Relaxed structures: P21/m NbSe3(001) on Pn-3m Ag2O(100)

2 cells of NbSe3(001) on 3 of Ag2O(100), with [010] along [011]; the film is strained by −0.5% and −4.4% in the plane and +2.4% along its normal. The learned potential PET-MAD placed the film on the substrate, for up to three pairs of terminations. DFT then relaxed up to 6 Å on each side of the interface, with the rest of the substrate held and the rest of the film rigid, and the same atoms of each slab alone.

The interface (60 Ag, 12 Nb, 30 O and 36 Se atoms), relaxed in r2SCAN+rVV10:
138
Lattice="4.7286 4.7286 0 -9.4571 4.7286 0 0 0 50.4" pbc="T T F"
Ag -1.149 1.167 6.741
Ag -5.878 5.896 6.741
Ag -1.149 5.896 6.741
O -2.673 2.689 6.968
O 2.056 2.689 6.968
O -2.673 7.417 6.968
Ag 1.121 1.397 8.239
Ag -6.111 3.624 8.239
Ag -1.382 3.624 8.239
Ag 3.346 3.624 8.239
Ag -3.608 6.126 8.239
Ag 1.121 6.126 8.239
O 0.004 0.011 9.328
O -4.724 4.739 9.328
O 0.004 4.739 9.328
Ag -3.551 3.559 10.543
Ag 1.177 3.559 10.543
Ag -3.551 8.288 10.543
Ag -1.169 1.176 10.559
Ag -5.897 5.904 10.559
Ag -1.169 5.904 10.559
O -2.364 2.364 11.738
O 2.364 2.364 11.738
O -2.364 7.093 11.738
Ag 1.182 1.182 12.92
Ag -5.911 3.546 12.92
Ag -1.182 3.546 12.92
Ag 3.546 3.546 12.92
Ag -3.546 5.911 12.92
Ag 1.182 5.911 12.92
O 0 0 14.102
O -4.729 4.729 14.102
O 0 4.729 14.102
Ag -1.182 1.182 15.284
Ag -3.546 3.546 15.284
Ag 1.182 3.546 15.284
Ag -5.911 5.911 15.284
Ag -1.182 5.911 15.284
Ag -3.546 8.275 15.284
O -2.364 2.364 16.466
O 2.364 2.364 16.466
O -2.364 7.093 16.466
Ag 1.182 1.182 17.648
Ag -5.911 3.546 17.648
Ag -1.182 3.546 17.648
Ag 3.546 3.546 17.648
Ag -3.546 5.911 17.648
Ag 1.182 5.911 17.648
O 0 0 18.831
O -4.729 4.729 18.831
O 0 4.729 18.831
Ag -1.182 1.182 20.013
Ag -3.546 3.546 20.013
Ag 1.182 3.546 20.013
Ag -5.911 5.911 20.013
Ag -1.182 5.911 20.013
Ag -3.546 8.275 20.013
O -2.364 2.364 21.195
O 2.364 2.364 21.195
O -2.364 7.093 21.195
Ag 1.182 1.182 22.377
Ag -5.911 3.546 22.377
Ag -1.182 3.546 22.377
Ag 3.546 3.546 22.377
Ag -3.546 5.911 22.377
Ag 1.182 5.911 22.377
O 0 0 23.559
O -4.729 4.729 23.559
O 0 4.729 23.559
Ag -3.446 3.509 24.64
Ag -6.03 6.009 24.623
Ag -0.99 6.107 24.693
Ag -3.315 8.512 24.685
Ag -1.183 1.11 24.806
Ag 1.093 3.473 24.787
O -1.83 7.615 25.793
O -2.399 2.28 25.95
O 2.12 2.177 26.006
Ag -5.364 4.206 26.83
Ag -1.191 3.632 26.94
Ag -3.229 6.564 26.853
Ag 0.94 5.956 27.089
Ag 0.773 0.974 27.176
Ag -6.047 7.959 27.293
O -4.514 5.58 28.03
O -0.382 4.949 28.299
O -4.749 8.979 28.635
Ag -7.088 3.663 28.819
Ag -2.842 4.526 28.967
Ag 0.871 3.421 29.055
Se -7.104 6.351 29.867
Se 4.259 4.475 30.421
Se -5.025 4.255 30.911
Se -2.741 6.702 30.92
Se -1.79 3.401 31.072
Se 0.524 5.821 31.076
Nb -5.243 6.799 31.622
Nb -7.589 4.472 31.656
Nb -3.68 2.944 32.884
Nb -1.332 5.287 32.86
Se -4.852 8.794 33.243
Se 1.256 5.078 33.262
Se -7.09 6.336 33.338
Se -1.096 2.716 33.439
Se -3.842 5.453 33.654
Se -1.475 7.801 33.663
Se -3.693 2.939 35.623
Se -1.329 5.303 35.623
Se -0.467 2.093 35.965
Se 1.897 4.457 35.965
Se -6.414 5.642 35.993
Se -4.05 8.007 35.993
Nb -3.821 5.423 36.416
Nb -1.457 7.788 36.416
Nb -2.263 1.521 37.746
Nb 0.101 3.886 37.746
Se -5.662 4.897 38.203
Se -3.298 7.261 38.203
Se -2.446 4.068 38.378
Se -0.081 6.432 38.378
Se 0.122 1.521 38.862
Se 2.487 3.885 38.862
Se -2.44 1.716 40.676
Se -0.076 4.081 40.676
Se -3.367 5 40.955
Se -1.002 7.364 40.955
Se -6.89 6.163 41.183
Se -4.526 8.527 41.183
Nb -0.018 1.658 41.603
Nb 2.346 4.022 41.603
Nb -3.706 2.976 42.595
Nb -1.341 5.34 42.595
Se 1.923 2.081 43.332
Se 4.287 4.445 43.332
Se -3.817 5.45 43.368
Se -1.453 7.814 43.368
Se -1.333 2.97 43.672
Se 1.032 5.335 43.672

The strained slab of P21/m NbSe3(001) alone (12 Nb and 36 Se atoms), relaxed in r2SCAN+rVV10:
48
Lattice="4.7286 4.7286 0 -9.4571 4.7286 0 0 0 26.88" pbc="T T F"
Se -7.414 6.632 6.789
Se -5.05 8.996 6.789
Se -5.143 4.356 7.392
Se -2.779 6.72 7.392
Se -1.917 3.495 7.543
Se 0.447 5.859 7.543
Nb -7.658 4.512 8.181
Nb -5.294 6.876 8.181
Nb -3.766 2.98 9.327
Nb -1.401 5.344 9.327
Se -1.16 2.739 9.684
Se 1.204 5.104 9.684
Se -7.13 6.342 9.96
Se -4.766 8.706 9.96
Se -3.88 5.457 10.174
Se -1.516 7.821 10.173
Se -3.689 2.908 12.106
Se -1.325 5.272 12.106
Se -0.463 2.062 12.448
Se 1.901 4.426 12.448
Se -6.41 5.611 12.476
Se -4.046 7.976 12.476
Nb -3.817 5.392 12.899
Nb -1.453 7.757 12.899
Nb -2.259 1.49 14.229
Nb 0.105 3.855 14.229
Se -5.658 4.866 14.686
Se -3.294 7.23 14.686
Se -2.442 4.037 14.861
Se -0.077 6.401 14.861
Se 0.126 1.49 15.345
Se 2.491 3.854 15.345
Se -2.436 1.685 17.159
Se -0.072 4.05 17.159
Se -3.363 4.969 17.438
Se -0.998 7.333 17.438
Se -6.886 6.132 17.666
Se -4.522 8.496 17.666
Nb -0.014 1.627 18.086
Nb 2.35 3.991 18.086
Nb -3.702 2.945 19.078
Nb -1.337 5.309 19.078
Se 1.927 2.05 19.815
Se 4.291 4.414 19.815
Se -3.813 5.419 19.851
Se -1.449 7.783 19.851
Se -1.329 2.939 20.155
Se 1.036 5.304 20.155

The interface (60 Ag, 12 Nb, 30 O and 36 Se atoms), relaxed in r2SCAN+rVV10:
138
Lattice="4.7286 4.7286 0 -9.4571 4.7286 0 0 0 51.2" pbc="T T F"
Ag -1.149 1.167 6.854
Ag -5.878 5.896 6.854
Ag -1.149 5.896 6.854
O -2.673 2.689 7.081
O 2.056 2.689 7.081
O -2.673 7.417 7.081
Ag 1.121 1.397 8.351
Ag -6.111 3.624 8.352
Ag -1.382 3.624 8.352
Ag 3.346 3.624 8.352
Ag -3.608 6.126 8.351
Ag 1.121 6.126 8.351
O 0.004 0.011 9.441
O -4.724 4.739 9.441
O 0.004 4.739 9.441
Ag -1.169 1.176 10.671
Ag -3.551 3.559 10.656
Ag 1.177 3.559 10.656
Ag -5.897 5.904 10.671
Ag -1.169 5.904 10.671
Ag -3.551 8.288 10.656
O -2.364 2.364 11.85
O 2.364 2.364 11.85
O -2.364 7.093 11.85
Ag 1.182 1.182 13.033
Ag -5.911 3.546 13.033
Ag -1.182 3.546 13.033
Ag 3.546 3.546 13.033
Ag -3.546 5.911 13.033
Ag 1.182 5.911 13.033
O 0 0 14.215
O -4.729 4.729 14.215
O 0 4.729 14.215
Ag -1.182 1.182 15.397
Ag -3.546 3.546 15.397
Ag 1.182 3.546 15.397
Ag -5.911 5.911 15.397
Ag -1.182 5.911 15.397
Ag -3.546 8.275 15.397
O -2.364 2.364 16.579
O 2.364 2.364 16.579
O -2.364 7.093 16.579
Ag 1.182 1.182 17.761
Ag -5.911 3.546 17.761
Ag -1.182 3.546 17.761
Ag 3.546 3.546 17.761
Ag -3.546 5.911 17.761
Ag 1.182 5.911 17.761
O 0 0 18.943
O -4.729 4.729 18.943
O 0 4.729 18.943
Ag -1.182 1.182 20.125
Ag -3.546 3.546 20.125
Ag 1.182 3.546 20.125
Ag -5.911 5.911 20.125
Ag -1.182 5.911 20.125
Ag -3.546 8.275 20.125
O -2.364 2.364 21.308
O 2.364 2.364 21.308
O -2.364 7.093 21.308
Ag 1.182 1.182 22.49
Ag -5.911 3.546 22.49
Ag -1.182 3.546 22.49
Ag 3.546 3.546 22.49
Ag -3.546 5.911 22.49
Ag 1.182 5.911 22.49
O 0 0 23.672
O -4.729 4.729 23.672
O 0 4.729 23.672
Ag -1.295 1.227 24.756
Ag 1.34 3.722 24.832
Ag -5.724 6.109 24.795
Ag -3.405 8.264 24.755
Ag -3.63 3.473 24.874
Ag -1.161 5.867 24.926
O 2.832 2.837 25.916
O -2.609 2.167 26.068
O -2.32 7.085 26.096
Ag -5.311 8.787 26.931
Ag -7.796 6.279 27.007
Ag -5.869 3.687 27.185
Ag 0.806 5.64 27.208
Ag -1.283 3.254 27.257
Ag -3.59 5.916 27.257
O -8.934 5.169 28.199
O -4.857 4.912 28.492
O 0.052 4.148 28.592
Ag 2.387 3.472 28.888
Ag -3.278 8.099 28.993
Ag -3.701 3.278 29.127
Se -2.232 1.411 29.765
Se -0.429 4.364 30.412
Se -7.475 6.613 30.98
Se -5.032 8.906 31.076
Se -6.511 3.338 31.28
Se -4.155 5.685 31.298
Nb -0.557 2.002 31.706
Nb 1.858 4.413 31.708
Nb -6.139 5.32 33.008
Nb -3.761 7.666 33.052
Se -0.23 4.109 33.169
Se -2.492 1.666 33.26
Se -3.564 5.092 33.482
Se -1.187 7.466 33.495
Se -8.635 5.452 33.79
Se -6.265 7.795 33.849
Se -5.981 5.163 35.767
Se -3.617 7.528 35.767
Se 0.934 2.99 36.254
Se 3.298 5.354 36.254
Se -2.263 3.85 36.423
Se 0.101 6.214 36.423
Nb -8.335 5.176 36.892
Nb -5.97 7.54 36.892
Nb -2.784 1.999 38.209
Nb -0.419 4.363 38.209
Se -3 4.591 38.625
Se -0.636 6.956 38.625
Se -6.545 5.738 38.674
Se -4.181 8.102 38.674
Se -0.305 1.869 39.005
Se 2.059 4.233 39.005
Se -2.852 2.061 40.94
Se -0.488 4.425 40.94
Se -3.767 5.342 41.179
Se -1.403 7.706 41.179
Se -7.233 6.441 41.408
Se -4.868 8.805 41.408
Nb -0.374 1.945 41.768
Nb 1.99 4.309 41.768
Nb -4.3 3.515 42.94
Nb -1.936 5.88 42.94
Se 1.462 2.474 43.561
Se 3.827 4.838 43.561
Se -1.766 3.34 43.705
Se 0.598 5.705 43.705
Se -6.362 3.209 44.414
Se -3.998 5.573 44.414

The strained slab of P21/m NbSe3(001) alone (12 Nb and 36 Se atoms), relaxed in r2SCAN+rVV10:
48
Lattice="4.7286 4.7286 0 -9.4571 4.7286 0 0 0 28" pbc="T T F"
Se -2.296 1.509 6.734
Se -0.517 4.458 7.726
Se -7.42 6.632 7.772
Se -4.934 8.873 7.785
Se -6.482 3.337 8.091
Se -4.129 5.693 8.09
Nb -0.482 1.904 8.474
Nb 2.037 4.424 8.475
Nb -6.092 5.302 9.805
Nb -3.696 7.635 9.822
Se -0.059 3.999 10.019
Se -2.359 1.571 10.142
Se -3.5 5.043 10.235
Se -1.105 7.44 10.237
Se -8.561 5.387 10.627
Se -6.178 7.77 10.627
Se -5.937 5.146 12.547
Se -3.572 7.511 12.547
Se 0.979 2.973 13.034
Se 3.343 5.337 13.034
Se -2.218 3.833 13.203
Se 0.146 6.197 13.203
Nb -8.29 5.159 13.672
Nb -5.926 7.524 13.672
Nb -2.739 1.982 14.989
Nb -0.375 4.346 14.989
Se -2.955 4.574 15.405
Se -0.591 6.939 15.405
Se -6.5 5.721 15.454
Se -4.136 8.085 15.454
Se -0.26 1.852 15.785
Se 2.104 4.216 15.785
Se -2.807 2.044 17.72
Se -0.443 4.408 17.72
Se -3.722 5.325 17.959
Se -1.358 7.689 17.959
Se -7.188 6.424 18.188
Se -4.824 8.788 18.188
Nb -0.33 1.928 18.548
Nb 2.035 4.293 18.548
Nb -4.255 3.498 19.72
Nb -1.891 5.863 19.72
Se 1.507 2.457 20.341
Se 3.871 4.821 20.341
Se -1.721 3.324 20.485
Se 0.643 5.688 20.485
Se -6.317 3.192 21.194
Se -3.953 5.556 21.194
